Relaxed structures from a DFT study of Al on Ca's site paired with one Ca vacancy in Al2Ca (Fd-3m)

They can include metastable forms and reference structures, such as a clean host or a free molecule. Learned potentials proposed many of the starting structures, and made any amorphous part.

A periodic cell (Al65Ca30), relaxed in r2SCAN:
95
Lattice="7.9829 7.9829 7.9829 -7.9829 7.9829 7.9829 -7.9829 -7.9829 7.9829" pbc="T T T"
Al 1.043 3.009 3.023
Ca 0.003 0.013 3.982
Ca -3.978 3.982 3.995
Al 3.7 4.149 4.283
Al -3.005 0.974 4.96
Al -0.998 2.972 4.97
Ca 1.928 2.103 6.055
Ca -1.898 5.887 6.094
Al -1.01 0.989 6.949
Al -4.989 -2.994 6.994
Al -6.974 -1.012 6.985
Al -3 2.973 6.957
Al -4.974 4.983 6.985
Al 3.001 5.002 6.958
Ca -7.968 -4.002 7.992
Ca -3.97 -0.004 7.982
Ca -3.987 7.992 8.002
Ca 3.983 7.965 7.964
Al -5 -4.988 8.983
Al -2.98 -2.974 8.97
Al -8.966 -1.011 8.991
Al -6.968 0.989 8.985
Al -4.966 2.989 8.971
Al -3.012 5.021 9.002
Al 4.973 4.976 8.951
Al -1.032 7.02 9.014
Al -6.987 8.973 8.972
Al 0.983 8.977 8.985
Ca -1.874 2.12 9.857
Ca 1.888 5.887 9.88
Ca -5.916 -2.045 10.013
Ca -9.954 1.978 9.997
Ca -6.005 5.979 9.979
Al 4.963 6.964 10.946
Al -8.952 -3.006 10.992
Al -10.946 -1.019 11.002
Al -2.974 -1.014 10.957
Al -4.956 0.988 10.956
Al -6.976 2.982 10.973
Al 1.025 2.973 10.982
Al -8.981 4.981 10.961
Al -1.02 5.021 10.994
Al -3.017 7.031 10.999
Al -5.013 9.017 11.01
Al 2.972 8.955 10.957
Ca -7.965 -0.018 11.982
Ca -3.981 3.99 11.963
Ca -0.02 7.992 11.97
Al -4.963 -1.007 12.946
Al -2.974 0.988 12.939
Al -0.989 2.989 12.949
Al 2.979 6.964 12.946
Al -6.959 -2.981 12.965
Al -12.946 -1.019 12.986
Al -10.958 0.972 12.993
Al -8.977 2.988 12.976
Al -6.98 4.993 12.969
Al 0.997 4.983 12.956
Al -5.005 7.022 12.988
Al -3.028 9.017 12.995
Al -1 10.978 12.983
Al 0.988 12.972 12.971
Ca -9.978 5.976 13.937
Ca -13.963 1.979 13.966
Ca -5.979 2.015 13.961
Ca -1.996 5.978 13.987
Ca 2 9.962 13.962
Al -6.966 -0.976 14.949
Al -3.024 10.992 14.922
Al -8.986 0.994 14.983
Al -1.002 0.989 14.951
Al -10.972 2.99 14.987
Al -2.99 2.982 14.958
Al -4.986 4.993 14.963
Al -6.978 6.999 14.96
Al -0.989 8.973 14.969
Al 0.997 14.954 14.956
Ca -7.991 3.992 15.973
Ca -3.982 7.996 15.962
Ca -0.009 11.964 15.951
Al -8.957 7.006 16.94
Al -1.009 14.954 16.948
Al -4.994 2.988 16.959
Al -2.979 4.981 16.964
Al -6.95 8.971 16.975
Al -4.971 10.955 16.964
Ca -2.014 1.978 17.937
Ca -5.955 5.976 17.961
Ca -10.086 2.113 18.068
Al -8.971 5.009 18.946
Al -7.005 2.99 18.954
Al -4.961 8.957 18.97
Ca -7.983 7.979 19.935
Ca -3.995 11.965 19.943
Ca -10.013 5.938 21.881

A periodic cell (Al65Ca30), relaxed in r2SCAN:
95
Lattice="7.9829 7.9829 7.9829 -7.9829 7.9829 7.9829 -7.9829 -7.9829 7.9829" pbc="T T T"
Al 0.989 2.973 2.973
Al -3 0.99 4.982
Al -0.987 2.986 4.981
Al 0.972 4.998 4.997
Ca -2.015 5.985 5.984
Al -4.995 -3.002 6.993
Al -6.979 -1.008 6.987
Al -0.994 1.002 6.974
Al -2.999 2.985 6.978
Al -5.011 4.982 6.977
Al 2.996 4.982 6.969
Al -6.988 6.99 6.99
Al 0.994 6.98 6.98
Ca 4.079 7.886 7.885
Ca -7.978 -3.989 7.986
Ca -4.003 -0.016 7.978
Ca -0.003 3.978 7.967
Ca -3.988 7.986 7.986
Al -8.977 -1.008 8.985
Al -6.991 0.99 8.973
Al -5.005 2.988 8.961
Al -2.999 4.981 8.973
Al -8.974 6.99 8.976
Al -1.006 6.987 8.985
Al -6.991 8.973 8.973
Al 0.992 8.973 8.973
Ca -1.996 1.985 9.979
Ca -6.004 5.97 9.96
Ca 1.998 5.985 9.968
Ca 5.972 9.96 9.96
Ca -5.903 -2.097 10.061
Ca -2.095 10.061 10.061
Al -8.97 -3.002 10.969
Al -2.999 -1.014 10.977
Al -4.998 0.988 10.966
Al -7.003 2.988 10.959
Al 0.98 2.976 10.971
Al -8.986 4.982 10.952
Al -1.003 4.982 10.968
Al -3 6.994 10.969
Al 4.984 6.977 10.952
Al -5.007 8.97 10.956
Al 2.99 8.961 10.959
Al 0.99 10.966 10.966
Ca -7.986 -0.016 11.96
Ca -4.003 3.998 11.961
Ca -7.978 7.986 11.976
Ca -0.014 7.978 11.96
Ca 3.999 11.961 11.961
Al -3.015 1.01 12.948
Al 1.012 12.948 12.948
Al -4.987 -1.014 12.964
Al -10.982 0.99 12.964
Al -8.986 2.985 12.964
Al -1.004 2.97 12.965
Al -6.991 4.981 12.965
Al 0.992 4.982 12.964
Al -4.995 6.994 12.964
Al 2.987 6.978 12.964
Al -2.983 8.953 12.98
Al -1.012 10.977 12.964
Al -3.001 12.963 12.962
Ca -9.979 5.985 13.948
Ca -5.903 10.061 13.869
Ca -5.985 1.985 13.968
Ca -1.996 5.965 13.967
Ca 1.987 9.979 13.968
Al -8.989 1.002 14.97
Al -0.991 0.993 14.973
Al -10.983 2.986 14.976
Al -2.999 2.97 14.96
Al -4.996 4.982 14.961
Al -6.979 6.987 14.957
Al -1.001 8.975 14.963
Al -2.999 10.977 14.952
Ca -0.096 12.06 15.868
Ca -7.997 3.978 15.96
Ca -4.003 7.978 15.95
Al -4.993 2.976 16.944
Al -10.966 4.998 16.936
Al -12.99 2.973 16.953
Al -3 4.982 16.956
Al -8.984 6.98 16.958
Al -6.991 8.973 16.956
Al -4.998 10.966 16.953
Al -3.015 12.948 16.976
Ca -5.996 5.985 17.962
Ca -1.996 9.979 17.951
Al -8.995 4.982 18.96
Al -2.999 6.978 18.951
Al -5.005 8.961 18.954
Ca -8.079 7.885 20.043
Ca -4.003 11.961 19.963
Al -5.011 6.977 20.948
Ca -6.004 9.96 21.935

A periodic cell (Al65Ca30), relaxed in r2SCAN:
95
Lattice="7.9829 7.9829 7.9829 -7.9829 7.9829 7.9829 -7.9829 -7.9829 7.9829" pbc="T T T"
Al 0.917 2.935 2.947
Ca -0.001 0.032 3.99
Ca -3.983 3.996 4.003
Al -1.044 2.935 4.908
Al -3.013 0.998 4.969
Ca -2.002 -1.996 5.964
Ca 1.968 2.168 5.959
Ca -1.841 5.858 6.082
Al -4.994 -2.996 7
Al -6.983 -1.006 6.99
Al -0.975 1.088 6.992
Al -2.996 2.983 6.982
Al -4.974 4.987 6.98
Al 3.002 5.055 6.994
Ca -7.971 -3.987 7.99
Ca -3.989 -0.006 7.993
Ca -3.981 7.977 7.985
Al 0.187 3.711 8.276
Al 2.979 3.003 8.949
Al -7.005 -6.985 8.96
Al -2.993 -2.989 8.986
Al -8.962 -1.01 9.001
Al -0.996 -0.964 8.96
Al -6.975 0.983 8.991
Al 1.004 1.02 8.965
Al -4.979 2.992 8.977
Al -2.987 4.994 8.981
Al 4.965 4.995 8.956
Al -1.005 6.994 8.99
Al 6.972 6.973 8.962
Al 1.003 8.974 8.982
Ca -1.973 2.045 9.937
Ca 1.93 5.945 9.925
Ca -9.971 1.988 9.986
Ca -6.01 5.988 9.972
Ca -5.891 -2.125 10.133
Al -0.998 4.989 10.927
Al -8.989 -3.052 10.968
Al -10.956 -1.01 10.995
Al -2.983 -0.988 10.968
Al -4.998 0.976 10.969
Al -6.985 3.001 10.967
Al 0.992 2.997 10.96
Al -8.993 4.989 10.963
Al -3.014 7.019 10.978
Al 4.971 6.973 10.963
Al 2.962 8.976 10.973
Al -4.981 9.072 10.999
Ca -7.98 0.018 11.977
Ca -0.011 -0.003 11.955
Ca -3.989 4.012 11.959
Ca 3.979 3.993 11.962
Ca -0.019 7.979 11.963
Al -3.698 11.693 12.162
Al -1.001 3.002 12.946
Al -12.967 -1.006 12.974
Al -4.963 -0.933 13.031
Al -10.966 0.983 12.982
Al -2.992 0.991 12.977
Al -8.99 3.001 12.972
Al -6.997 5.019 12.96
Al 0.986 4.988 12.955
Al -4.999 7.026 12.972
Al 2.979 6.976 12.97
Al -3.009 9.003 12.979
Al -1.013 10.979 12.966
Ca -2.049 -2.038 13.904
Ca -5.996 2.046 13.961
Ca -2 5.993 13.981
Ca 1.979 9.97 13.966
Al -1.001 0.993 14.936
Al -2.998 3.012 14.949
Al -6.926 -0.933 14.994
Al -8.988 0.976 14.959
Al -10.979 2.991 14.977
Al -4.994 5.021 14.963
Al -6.985 7.026 14.958
Al -1.005 8.981 14.978
Al -3.025 10.986 14.954
Ca -3.987 0.012 15.97
Ca -7.998 4.012 15.968
Ca -4.002 8.01 15.955
Ca -0.012 11.976 15.953
Al -12.975 2.983 16.96
Al -5.008 3.012 16.959
Al -2.982 4.986 16.975
Ca -2.057 1.954 17.9
Ca -10.02 2.045 17.984
Ca -5.976 5.993 17.957
Al -7.011 3.001 18.956
Al -9.03 4.989 18.959
Al -4.979 8.981 18.952
Al -7.002 4.988 20.943
Ca -5.99 9.97 21.935
Al -6.987 6.976 22.936
